Relaxed point defects in Pb7Sn3Au3Pt7Sc3Th3Zr4 (R3m)

Each is one defect in a periodic cell, named by the atoms that it adds and removes. Nearby atoms may have rearranged, and its site needn't be the most stable one. Unless it was free, the lattice is the bulk crystal's, which may come from another functional.

One Sn vacancy (Au12Pb28Pt28Sc12Sn11Th12Zr16), relaxed in r2SCAN+rVV10:
119
Lattice="9.2461 0 0 -4.6231 8.0074 0 18.4922 -10.6765 38.3556" pbc="T T T"
Pb 0 0 -0.001
Pb -2.301 4.01 0.012
Pb 2.301 4.01 0.012
Pb 0 7.995 0.012
Sc 0 2.672 1.863
Sc 4.623 2.669 1.872
Sc -2.309 6.671 1.863
Sc 2.309 6.671 1.863
Au 4.623 -0.002 2.838
Au 9.246 0 2.827
Au 2.31 4.005 2.838
Au 6.936 4.005 2.838
Pb 2.311 1.334 3.851
Pb 6.935 1.334 3.851
Pb 0 5.338 3.856
Pb 4.623 5.339 3.851
Th 4.623 0 5.93
Th 9.246 0 5.926
Th 2.312 4.004 5.93
Th 6.934 4.004 5.93
Pt 2.311 1.334 7.038
Pt 6.935 1.334 7.038
Pt 0 5.338 7.037
Pt 4.623 5.339 7.038
Pb 6.935 -1.335 8.028
Pb 11.558 -1.335 8.028
Pb 4.623 2.669 8.028
Pb 9.246 2.669 8.028
Sc 9.246 -2.669 9.815
Sc 13.869 -2.669 9.815
Sc 6.935 1.334 9.815
Sc 11.557 1.334 9.815
Au 6.935 -1.335 10.836
Au 11.558 -1.335 10.836
Au 4.623 2.669 10.836
Au 9.246 2.669 10.836
Pb 4.623 0 11.836
Pb 9.246 0 11.837
Pb 2.312 4.004 11.836
Pb 6.935 4.004 11.836
Th 6.935 -1.335 13.917
Th 11.558 -1.335 13.917
Th 4.623 2.669 13.917
Th 9.246 2.669 13.917
Pt 11.558 -4.004 15.027
Pt 16.181 -4.004 15.027
Pt 9.246 0 15.027
Pt 13.869 0 15.027
Pb 9.246 -2.669 16.016
Pb 13.869 -2.669 16.016
Pb 6.935 1.335 16.016
Pb 11.558 1.335 16.016
Sc 11.558 -4.004 17.803
Sc 16.181 -4.004 17.803
Sc 9.246 0 17.803
Sc 13.869 0 17.803
Au 9.246 -2.669 18.824
Au 13.869 -2.669 18.824
Au 6.935 1.335 18.824
Au 11.558 1.335 18.824
Pb 13.869 -5.338 19.826
Pb 18.492 -5.338 19.826
Pb 11.558 -1.335 19.826
Pb 16.181 -1.335 19.826
Th 9.246 -2.669 21.899
Th 13.869 -2.669 21.898
Th 6.935 1.334 21.899
Th 11.557 1.334 21.899
Pt 13.869 -5.336 23.021
Pt 18.492 -5.338 23.021
Pt 11.559 -1.336 23.021
Pt 16.179 -1.336 23.021
Pb 11.559 -4.003 24.001
Pb 16.18 -4.003 24.001
Pb 9.246 0 23.994
Pb 13.869 -0.001 24.001
Zr 13.869 -5.337 25.813
Zr 18.492 -5.338 25.805
Zr 11.559 -1.335 25.813
Zr 16.179 -1.335 25.813
Pt 11.557 -4.004 26.77
Pt 16.181 -4.004 26.77
Pt 9.246 0 26.761
Pt 13.869 0 26.77
Sn 16.193 -6.666 27.577
Sn 20.791 -6.666 27.577
Sn 13.869 -2.669 27.607
Sn 18.492 -2.683 27.577
Zr 18.492 -7.954 29.487
Zr 23.115 -8.007 29.454
Zr 16.227 -4.031 29.487
Zr 20.757 -4.031 29.487
Pt 16.124 -6.706 30.304
Pt 20.861 -6.706 30.304
Pt 13.869 -2.669 30.306
Pt 18.492 -2.603 30.304
Sn 13.869 -5.307 31.169
Sn 11.585 -1.35 31.169
Sn 16.153 -1.35 31.169
Zr 16.156 -6.687 33.001
Zr 20.828 -6.687 33.001
Zr 13.869 -2.669 33.019
Zr 18.492 -2.641 33.001
Pt 20.81 -9.338 33.89
Pt 25.42 -9.338 33.89
Pt 18.492 -5.338 33.852
Pt 23.115 -5.346 33.89
Sn 18.492 -8.023 34.705
Sn 23.115 -8.007 34.748
Sn 16.167 -3.996 34.705
Sn 20.817 -3.996 34.705
Zr 18.492 -5.338 36.519
Zr 20.811 -9.338 36.606
Zr 25.42 -9.338 36.606
Zr 23.115 -5.346 36.606
Pt 18.492 -8.001 37.418
Pt 23.115 -8.007 37.448
Pt 16.186 -4.007 37.418
Pt 20.799 -4.007 37.418
